Relaxed surfaces of Hf4NbC5 (R-3m)

Miller indices refer to the conventional cell with roughly a = 3.3 Å, c = 40.0 Å. A slab's termination, or an adsorbate's site, needn't be the most stable one. Unless it was free, the lattice is the bulk crystal's, which may come from another functional.

A (1 0 -1 10) slab (25 C, 20 Hf and 5 Nb atoms), relaxed in r2SCAN:
50
Lattice="3.2565 0 0 0 16.2889 0 0 0 24.2809" pbc="T T F"
C 0 3.254 7.493
C 0 6.56 7.498
C 0 16.248 7.521
Hf 1.628 1.611 7.587
Hf 1.628 4.904 7.572
Hf 1.628 8.194 7.604
C 0 9.871 7.567
C 0 12.979 7.611
Hf 1.628 14.627 7.653
Nb 1.628 11.427 7.768
C 1.628 1.605 9.798
Hf 0 3.25 9.827
C 1.628 4.895 9.79
Hf 0 6.523 9.84
C 1.628 8.178 9.813
C 1.628 11.45 9.829
C 1.628 14.618 9.846
Hf 0 9.779 9.9
Nb 0 13.074 9.935
Hf 0 16.268 9.869
Hf 1.628 1.61 12.124
C 0 3.242 12.116
Hf 1.628 4.888 12.121
C 0 6.517 12.14
C 0 13.064 12.137
Nb 1.628 14.661 12.14
C 0 16.258 12.143
Hf 1.628 8.146 12.16
C 0 9.792 12.165
Hf 1.628 11.424 12.157
Nb 0 16.249 14.346
Hf 0 3.254 14.381
Hf 0 6.511 14.441
Hf 0 13.055 14.411
C 1.628 14.704 14.435
C 1.628 1.583 14.452
C 1.628 4.856 14.468
C 1.628 8.139 14.491
Hf 0 9.784 14.454
C 1.628 11.429 14.483
Nb 1.628 1.606 16.513
Hf 1.628 14.695 16.628
C 0 0.055 16.67
C 0 3.162 16.714
Hf 1.628 4.84 16.677
Hf 1.628 8.13 16.709
Hf 1.628 11.423 16.693
C 0 6.474 16.782
C 0 9.78 16.788
C 0 13.075 16.759
